Relaxed structures from a DFT study of SiMe4 adsorbed on fluorinated β-Ga2O3(010), with 2.9 terminal F and 8.7 bridging F per nm²

They can include metastable forms and reference structures, such as a clean host or a free molecule. Learned potentials proposed many of the starting structures, and made any amorphous part.

A slab (C4F32Ga48H12O56Si), relaxed in r2SCAN+rVV10 with the first 48 atoms held:
153
Lattice="11.595 0 0 -2.9132 11.8541 0 0 0 31" pbc="T T F"
F 0.421 1.846 5.002
F 6.207 1.847 5.006
F 2.45 10.017 5.001
F 8.243 10.016 5
F 1.438 5.93 5.186
F 7.235 5.929 5.186
F 4.337 5.929 5.371
F 10.134 5.93 5.371
Ga 0.072 5.023 6.224
Ga 5.868 5.022 6.224
Ga 2.802 6.839 6.224
Ga 8.6 6.838 6.224
F 1.545 0.019 6.572
F 7.342 0.02 6.572
Ga 1.179 1.976 6.566
Ga 6.975 1.976 6.567
O 1.456 3.825 6.609
F 4.438 3.794 6.647
O 7.253 3.825 6.608
F 10.237 3.793 6.646
O 1.418 8.035 6.608
O 7.216 8.034 6.609
F -1.565 8.067 6.646
F 4.232 8.066 6.645
Ga 1.692 9.885 6.566
Ga 7.489 9.884 6.566
F 1.327 11.842 6.574
F 7.125 11.844 6.573
O 0.003 5.939 7.832
O 2.871 5.923 7.832
O 5.801 5.938 7.832
O 8.669 5.922 7.832
O 2.711 2.022 7.922
O 8.508 2.022 7.923
Ga 2.882 4.02 7.894
Ga 8.68 4.019 7.893
Ga -0.009 7.841 7.893
Ga 5.79 7.84 7.894
O 0.161 9.838 7.921
O 5.959 9.839 7.92
Ga 4.268 1.071 8.055
Ga 10.066 1.071 8.054
O 0.104 1.823 8.086
O 5.9 1.823 8.087
O 2.77 10.037 8.085
O 8.567 10.038 8.085
Ga -1.396 10.79 8.053
Ga 4.402 10.79 8.053
Ga -0.039 4.847 9.317
Ga 5.763 4.842 9.315
Ga 2.909 7.021 9.313
Ga 8.715 7.01 9.322
O 4.157 3.965 9.374
O 9.954 3.961 9.37
O -1.282 7.903 9.373
O 4.518 7.893 9.376
O 7.326 3.83 9.475
O 1.54 3.853 9.464
O 1.346 8.033 9.472
O 7.135 8.002 9.464
O 4.261 0.086 9.619
O 10.065 0.05 9.578
Ga 7.127 1.84 9.576
Ga 1.348 1.862 9.552
Ga 1.534 10.027 9.574
Ga 7.327 9.995 9.553
O -1.393 11.809 9.575
O 4.413 11.786 9.6
O 0.062 5.898 10.835
O 8.605 5.967 10.848
Ga 2.98 4.088 10.882
Ga 8.774 4.052 10.886
O 5.854 5.849 10.865
O 2.823 6.005 10.858
Ga -0.101 7.815 10.891
Ga 5.702 7.767 10.887
O 2.788 2.087 11.001
O 8.586 2.067 10.986
O 0.088 9.8 10.989
O 5.892 9.766 10.989
Ga 10.159 1.072 11.114
O 5.978 1.914 11.117
O 0.158 1.977 11.055
O 8.517 9.875 11.058
O 2.685 9.967 11.107
Ga -1.488 10.784 11.108
Ga 4.354 1.067 11.209
Ga 4.324 10.782 11.164
O 4.21 4.093 12.383
O 10.016 4.124 12.352
Ga 5.856 4.816 12.383
Ga 0.032 4.91 12.373
Ga 8.627 6.953 12.392
Ga 2.816 7.058 12.365
O -1.346 7.722 12.368
O 4.47 7.753 12.368
Ga 1.415 1.929 12.525
O 7.416 3.882 12.535
O 1.592 3.967 12.471
O 7.072 7.9 12.499
O 1.251 7.972 12.51
Ga 7.254 9.923 12.531
O 1.457 0.019 12.59
Ga 7.253 1.862 12.598
Ga 1.449 10.004 12.622
O 7.249 11.834 12.595
O 4.407 11.813 12.693
O 4.303 0.072 12.791
F -0.105 2.178 13.78
Ga 3.038 4.048 13.836
O -0.006 9.746 13.841
F 2.994 9.721 13.763
F 8.783 9.674 13.788
F 5.748 2.046 13.853
O 8.697 2.094 13.852
O 2.724 2.209 13.88
Ga 8.96 3.938 13.882
F 5.886 5.891 13.876
F 8.576 5.891 13.895
F 0.103 5.95 13.88
F 2.765 5.983 13.857
Ga 5.576 7.845 13.871
Ga -0.262 7.905 13.877
O 5.915 9.677 13.868
Ga 10.124 0.918 14.196
Ga -1.421 10.918 14.179
Ga 4.592 10.856 14.296
Ga 4.07 1.066 14.389
F 0.044 0.007 15.043
F -0.219 11.829 15.282
F 6.075 11.822 15.292
F 9.86 4.087 15.379
F 3.755 4.229 15.443
F 4.859 7.712 15.46
F -0.999 7.757 15.456
F 3.551 11.382 15.615
H 7.503 2.851 15.883
H 6.366 4.236 15.909
H 5.498 0.983 16.008
H 4.322 2.542 15.954
C 4.655 1.584 16.381
C 6.949 3.544 16.524
H 3.912 1.04 16.952
H 7.678 4.12 17.095
Si 5.828 2.551 17.623
H 7.346 0.632 17.936
H 4.152 4.305 18.035
C 6.753 1.268 18.596
C 4.709 3.607 18.662
H 6.075 0.626 19.163
H 3.997 3.006 19.231
H 7.43 1.748 19.307
H 5.299 4.187 19.375

A slab (C4F32Ga48H12O56Si), relaxed in r2SCAN+rVV10 with the first 48 atoms held:
153
Lattice="11.595 0 0 -2.9132 11.8541 0 0 0 31" pbc="T T F"
F 0.421 1.846 5.002
F 6.207 1.847 5.006
F 2.45 10.017 5.001
F 8.243 10.016 5
F 1.438 5.93 5.186
F 7.235 5.929 5.186
F 4.337 5.929 5.371
F 10.134 5.93 5.371
Ga 0.072 5.023 6.224
Ga 5.868 5.022 6.224
Ga 2.802 6.839 6.224
Ga 8.6 6.838 6.224
F 1.545 0.019 6.572
F 7.342 0.02 6.572
Ga 1.179 1.976 6.566
Ga 6.975 1.976 6.567
O 1.456 3.825 6.609
F 4.438 3.794 6.647
O 7.253 3.825 6.608
F 10.237 3.793 6.646
O 1.418 8.035 6.608
O 7.216 8.034 6.609
F -1.565 8.067 6.646
F 4.232 8.066 6.645
Ga 1.692 9.885 6.566
Ga 7.489 9.884 6.566
F 1.327 11.842 6.574
F 7.125 11.844 6.573
O 0.003 5.939 7.832
O 2.871 5.923 7.832
O 5.801 5.938 7.832
O 8.669 5.922 7.832
O 2.711 2.022 7.922
O 8.508 2.022 7.923
Ga 2.882 4.02 7.894
Ga 8.68 4.019 7.893
Ga -0.009 7.841 7.893
Ga 5.79 7.84 7.894
O 0.161 9.838 7.921
O 5.959 9.839 7.92
Ga 4.268 1.071 8.055
Ga 10.066 1.071 8.054
O 0.104 1.823 8.086
O 5.9 1.823 8.087
O 2.77 10.037 8.085
O 8.567 10.038 8.085
Ga -1.396 10.79 8.053
Ga 4.402 10.79 8.053
Ga -0.033 4.846 9.317
Ga 5.763 4.851 9.322
Ga 2.913 7.01 9.324
Ga 8.703 7.017 9.315
O 4.159 3.97 9.372
O 9.957 3.967 9.37
O -1.284 7.893 9.374
O 4.515 7.896 9.375
O 1.537 3.842 9.471
O 7.337 3.848 9.47
O 1.336 8.007 9.468
O 7.136 8.024 9.471
O 4.268 0.056 9.586
O 10.063 0.078 9.611
Ga 1.335 1.853 9.565
Ga 7.142 1.858 9.562
Ga 1.532 9.999 9.557
Ga 7.327 10.019 9.567
O -1.385 11.797 9.584
O 4.405 11.802 9.583
Ga 2.986 4.068 10.89
Ga 8.785 4.078 10.883
O 0.065 5.861 10.862
O 5.862 5.883 10.856
O 2.807 5.982 10.862
O 8.61 5.994 10.854
Ga -0.106 7.773 10.886
Ga 5.69 7.8 10.895
O 2.795 2.08 10.982
O 8.591 2.083 10.999
O 0.088 9.766 10.982
O 5.881 9.793 10.989
Ga 4.366 1.078 11.127
O 0.174 1.949 11.09
O 5.969 1.963 11.077
O 2.707 9.887 11.073
O 8.488 9.933 11.091
Ga -1.482 10.775 11.124
Ga 4.305 10.781 11.121
Ga 10.161 1.071 11.191
O 4.224 4.116 12.361
O 10.015 4.109 12.368
Ga 0.061 4.838 12.388
Ga 5.846 4.88 12.391
Ga 2.818 6.975 12.404
Ga 8.607 7.031 12.37
O -1.339 7.742 12.365
O 4.442 7.738 12.371
O 1.624 3.903 12.53
O 7.401 3.928 12.512
O 1.264 7.931 12.53
O 7.045 7.964 12.511
Ga 1.432 9.935 12.549
O 7.254 0.009 12.613
Ga 1.458 1.898 12.562
Ga 7.245 1.913 12.558
Ga 7.23 9.982 12.591
O 1.428 11.839 12.614
O -1.412 11.851 12.613
O 10.125 0.037 12.736
F -0.075 2.125 13.796
F 5.695 2.138 13.801
F 2.978 9.699 13.807
O 5.794 9.744 13.846
F 8.798 9.677 13.772
O 2.885 2.102 13.851
O 8.627 2.147 13.876
Ga 3.161 3.946 13.89
Ga 8.887 3.996 13.851
F 0.091 5.919 13.874
F 2.783 5.9 13.899
F 5.891 5.95 13.879
F 8.552 5.956 13.85
Ga -0.256 7.88 13.878
Ga 5.528 7.901 13.88
O 0.029 9.726 13.852
Ga 4.278 0.905 14.219
Ga -1.337 10.921 14.215
Ga 4.394 10.93 14.208
Ga 10.019 0.976 14.38
F -2.735 11.769 15.105
F 2.875 11.848 15.077
F 0.06 11.842 15.271
F 5.672 11.824 15.285
F 4.065 4.081 15.385
F 9.622 4.258 15.425
F -0.943 7.729 15.477
F 4.791 7.762 15.459
H 10.579 2.356 15.723
H 0.651 4.284 15.862
H 1.631 2.797 16.029
C 10.312 1.806 16.638
C 1.143 3.612 16.573
H 10.662 0.781 16.73
H 9.256 1.921 16.863
H 1.921 4.174 17.093
Si -0.133 2.901 17.738
H 9.971 4.861 17.801
H 1.262 0.996 18.491
C 10.444 4.226 18.551
C 0.674 1.772 18.985
H 9.665 3.8 19.187
H -0.515 4.856 19.179
H -0.067 1.28 19.62
H 1.347 2.334 19.636

A slab (C4F32Ga48H12O56Si), relaxed in r2SCAN+rVV10 with the first 48 atoms held:
153
Lattice="11.595 0 0 -2.9132 11.8541 0 0 0 31" pbc="T T F"
F 0.421 1.846 5.002
F 6.207 1.847 5.006
F 2.45 10.017 5.001
F 8.243 10.016 5
F 1.438 5.93 5.186
F 7.235 5.929 5.186
F 4.337 5.929 5.371
F 10.134 5.93 5.371
Ga 0.072 5.023 6.224
Ga 5.868 5.022 6.224
Ga 2.802 6.839 6.224
Ga 8.6 6.838 6.224
F 1.545 0.019 6.572
F 7.342 0.02 6.572
Ga 1.179 1.976 6.566
Ga 6.975 1.976 6.567
O 1.456 3.825 6.609
F 4.438 3.794 6.647
O 7.253 3.825 6.608
F 10.237 3.793 6.646
O 1.418 8.035 6.608
O 7.216 8.034 6.609
F -1.565 8.067 6.646
F 4.232 8.066 6.645
Ga 1.692 9.885 6.566
Ga 7.489 9.884 6.566
F 1.327 11.842 6.574
F 7.125 11.844 6.573
O 0.003 5.939 7.832
O 2.871 5.923 7.832
O 5.801 5.938 7.832
O 8.669 5.922 7.832
O 2.711 2.022 7.922
O 8.508 2.022 7.923
Ga 2.882 4.02 7.894
Ga 8.68 4.019 7.893
Ga -0.009 7.841 7.893
Ga 5.79 7.84 7.894
O 0.161 9.838 7.921
O 5.959 9.839 7.92
Ga 4.268 1.071 8.055
Ga 10.066 1.071 8.054
O 0.104 1.823 8.086
O 5.9 1.823 8.087
O 2.77 10.037 8.085
O 8.567 10.038 8.085
Ga -1.396 10.79 8.053
Ga 4.402 10.79 8.053
Ga -0.032 4.843 9.315
Ga 5.758 4.851 9.325
Ga 2.908 7.01 9.323
Ga 8.704 7.015 9.318
O 4.156 3.965 9.376
O 9.955 3.967 9.374
O -1.285 7.893 9.371
O 4.513 7.891 9.372
O 1.536 3.837 9.471
O 7.335 3.854 9.468
O 1.334 8.013 9.47
O 7.135 8.018 9.47
O 4.266 0.058 9.584
O 10.056 0.063 9.585
Ga 1.345 1.842 9.567
Ga 7.139 1.861 9.558
Ga 1.53 10.002 9.562
Ga 7.337 10.008 9.565
O -1.392 11.782 9.611
O 4.403 11.803 9.585
Ga 2.982 4.061 10.896
Ga 8.777 4.087 10.886
O 0.061 5.866 10.854
O 5.864 5.879 10.862
O 2.809 5.978 10.857
O 8.607 5.999 10.862
Ga -0.113 7.782 10.883
Ga 5.685 7.792 10.89
O 2.791 2.068 10.989
O 8.584 2.094 10.982
O 0.081 9.777 10.998
O 5.877 9.78 10.982
Ga 4.367 1.079 11.122
Ga 10.153 1.085 11.124
O 0.183 1.928 11.091
O 5.965 1.972 11.074
O 2.702 9.898 11.077
O 8.498 9.911 11.09
Ga 4.305 10.782 11.127
Ga -1.489 10.789 11.189
O 4.229 4.122 12.371
O 10.011 4.117 12.364
Ga 0.065 4.828 12.369
Ga 5.854 4.886 12.405
Ga 2.825 6.981 12.392
Ga 8.61 7.022 12.388
O 4.448 7.745 12.361
O -1.343 7.751 12.368
Ga 7.239 1.924 12.55
O 1.626 3.895 12.511
O 7.407 3.929 12.53
O 1.27 7.933 12.512
O 7.047 7.957 12.53
O 7.244 0.021 12.614
O 10.084 0.008 12.613
Ga 1.442 1.878 12.591
Ga 1.425 9.947 12.558
Ga 7.214 9.962 12.562
O 1.416 11.851 12.614
O -1.454 11.824 12.734
O 2.877 2.116 13.847
F -0.126 2.183 13.773
F 5.693 2.16 13.808
F 0.119 5.904 13.848
F 2.975 9.723 13.8
F 8.746 9.734 13.797
O 8.644 2.133 13.852
Ga 3.144 3.959 13.88
Ga 8.928 3.979 13.878
F 2.78 5.909 13.879
F 8.582 5.941 13.873
F 5.888 5.961 13.899
Ga -0.215 7.865 13.851
Ga 5.51 7.914 13.892
O 0.041 9.715 13.875
O 5.786 9.758 13.851
Ga 4.276 0.928 14.21
Ga 10.011 0.938 14.215
Ga 4.393 10.955 14.22
Ga -1.351 10.886 14.378
F 5.795 0.012 15.078
F 11.413 0.089 15.103
F 2.993 0.035 15.286
F 8.615 0.018 15.27
F -0.943 7.599 15.428
F 4.595 7.779 15.38
F 3.882 4.098 15.459
F 9.615 4.13 15.477
H -1.892 9.502 15.725
H 8.029 7.566 15.83
H 7.044 9.049 16.004
C 7.529 8.229 16.543
C -1.647 10.044 16.65
H -2.003 11.067 16.741
H -0.592 9.938 16.886
H 6.75 7.661 17.053
Si 8.793 8.932 17.727
H -1.311 6.972 17.782
C -1.79 7.6 18.535
H 7.378 10.819 18.487
C 7.969 10.043 18.979
H 9.164 6.964 19.151
H -1.016 8.019 19.182
H 7.294 9.469 19.618
H 8.7 10.534 19.624

A slab (C4F32Ga48H12O56Si), relaxed in r2SCAN+rVV10 with the first 48 atoms held:
153
Lattice="11.595 0 0 -2.9132 11.8541 0 0 0 31" pbc="T T F"
F 0.421 1.846 5.002
F 6.207 1.847 5.006
F 2.45 10.017 5.001
F 8.243 10.016 5
F 1.438 5.93 5.186
F 7.235 5.929 5.186
F 4.337 5.929 5.371
F 10.134 5.93 5.371
Ga 0.072 5.023 6.224
Ga 5.868 5.022 6.224
Ga 2.802 6.839 6.224
Ga 8.6 6.838 6.224
F 1.545 0.019 6.572
F 7.342 0.02 6.572
Ga 1.179 1.976 6.566
Ga 6.975 1.976 6.567
O 1.456 3.825 6.609
F 4.438 3.794 6.647
O 7.253 3.825 6.608
F 10.237 3.793 6.646
O 1.418 8.035 6.608
O 7.216 8.034 6.609
F -1.565 8.067 6.646
F 4.232 8.066 6.645
Ga 1.692 9.885 6.566
Ga 7.489 9.884 6.566
F 1.327 11.842 6.574
F 7.125 11.844 6.573
O 0.003 5.939 7.832
O 2.871 5.923 7.832
O 5.801 5.938 7.832
O 8.669 5.922 7.832
O 2.711 2.022 7.922
O 8.508 2.022 7.923
Ga 2.882 4.02 7.894
Ga 8.68 4.019 7.893
Ga -0.009 7.841 7.893
Ga 5.79 7.84 7.894
O 0.161 9.838 7.921
O 5.959 9.839 7.92
Ga 4.268 1.071 8.055
Ga 10.066 1.071 8.054
O 0.104 1.823 8.086
O 5.9 1.823 8.087
O 2.77 10.037 8.085
O 8.567 10.038 8.085
Ga -1.396 10.79 8.053
Ga 4.402 10.79 8.053
Ga 5.766 4.843 9.315
Ga -0.039 4.852 9.324
Ga 2.907 7.016 9.318
Ga 8.706 7.01 9.322
O 4.158 3.968 9.374
O 9.954 3.965 9.375
O -1.285 7.891 9.372
O 4.513 7.894 9.37
O 7.333 3.837 9.471
O 1.538 3.854 9.468
O 1.337 8.018 9.47
O 7.132 8.013 9.47
O 4.258 0.062 9.585
O 10.064 0.058 9.583
Ga 7.143 1.842 9.567
Ga 1.342 1.861 9.557
Ga 1.539 10.007 9.565
Ga 7.327 10.003 9.562
O -1.394 11.803 9.585
O 4.405 11.783 9.611
Ga 2.98 4.087 10.887
Ga 8.78 4.061 10.895
O 0.067 5.879 10.862
O 5.859 5.867 10.854
O 2.81 6 10.862
O 8.607 5.978 10.856
Ga -0.112 7.792 10.89
Ga 5.684 7.782 10.883
O 2.787 2.095 10.982
O 8.588 2.068 10.989
O 0.079 9.78 10.982
O 5.879 9.778 10.998
Ga 4.356 1.085 11.124
Ga 10.165 1.08 11.122
O 5.981 1.928 11.092
O 0.168 1.973 11.073
O 2.701 9.911 11.089
O 8.5 9.898 11.077
Ga -1.492 10.783 11.126
Ga 4.308 10.789 11.19
O 4.214 4.118 12.365
O 10.027 4.123 12.37
Ga 5.863 4.83 12.37
Ga 0.057 4.886 12.404
Ga 2.813 7.022 12.388
Ga 8.623 6.981 12.391
O -1.349 7.745 12.361
O 4.455 7.751 12.368
Ga 1.443 1.924 12.549
O 1.61 3.929 12.53
O 7.424 3.896 12.512
O 7.068 7.933 12.512
O 1.25 7.957 12.53
O 1.447 0.021 12.614
O 4.287 0.009 12.613
Ga 7.24 1.879 12.591
Ga 7.224 9.947 12.558
Ga 1.417 9.962 12.562
O 7.215 11.852 12.613
O 4.345 11.824 12.735
O 8.675 2.117 13.847
F -0.103 2.161 13.808
F 5.672 2.183 13.773
F 2.95 9.734 13.794
F 8.774 9.723 13.8
O 2.847 2.133 13.851
Ga 3.131 3.98 13.878
Ga 8.941 3.959 13.88
F 2.784 5.941 13.873
F 5.917 5.905 13.85
F 8.578 5.91 13.879
F 0.091 5.961 13.899
Ga -0.286 7.914 13.891
Ga 5.581 7.866 13.851
O 5.841 9.715 13.876
O -0.01 9.758 13.851
Ga 4.214 0.938 14.216
Ga 10.076 0.93 14.209
Ga -1.403 10.955 14.219
Ga 4.449 10.886 14.379
F 0 0.013 15.078
F 5.615 0.089 15.104
F 2.817 0.018 15.27
F 8.795 0.037 15.286
F 4.849 7.602 15.426
F -1.193 7.779 15.384
F 3.816 4.131 15.478
F 9.68 4.099 15.459
H 3.876 9.517 15.721
H 2.232 7.568 15.85
H 1.247 9.051 16.022
C 1.736 8.234 16.563
C 4.157 10.049 16.642
H 3.819 11.076 16.748
H 5.213 9.92 16.856
H 0.96 7.667 17.079
Si 3.007 8.945 17.734
H 4.501 6.988 17.794
C 4.025 7.62 18.546
H 1.603 10.843 18.488
C 2.19 10.066 18.983
H 3.39 6.986 19.17
H 4.802 8.045 19.184
H 1.515 9.498 19.627
H 2.926 10.557 19.623
